Relaxed crystal structures

ZnNi2SbO6 (R3), relaxed in r2SCAN:
{"group": "R3", "cell": {"a": 5.077, "c": 13.84}, "sites": [["Zn", "3a", 0, 0, 0], ["Ni", "3a", 0, 0, 0.2091], ["Ni", "3a", 0, 0, 0.7194], ["Sb", "3a", 0, 0, 0.5179], ["O", "9b", 0.0029, 0.3069, 0.1199], ["O", "9b", 0.0434, 0.6898, 0.2803]]}

MnNi4Zn3 (P4/mmm), relaxed in r2SCAN:
{"group": "P4/mmm", "cell": {"a": 5.399, "c": 3.215}, "sites": [["Mn", "1a", 0, 0, 0], ["Zn", "1c", 0.5, 0.5, 0], ["Zn", "2f", 0, 0.5, 0], ["Ni", "4k", 0.2514, 0.2514, 0.5]]}

Ni4CuZn3 (P4/mmm), relaxed in r2SCAN:
{"group": "P4/mmm", "cell": {"a": 5.39, "c": 3.132}, "sites": [["Cu", "1a", 0, 0, 0], ["Zn", "1c", 0.5, 0.5, 0], ["Zn", "2f", 0, 0.5, 0], ["Ni", "4k", 0.2485, 0.2485, 0.5]]}

CoNi6Cu (R-3m), relaxed in r2SCAN:
{"group": "R-3m", "cell": {"a": 2.463, "c": 48.639}, "sites": [["Cu", "3a", 0, 0, 0], ["Co", "3b", 0, 0, 0.5], ["Ni", "6c", 0, 0, 0.1252], ["Ni", "6c", 0, 0, 0.2497], ["Ni", "6c", 0, 0, 0.3759]]}
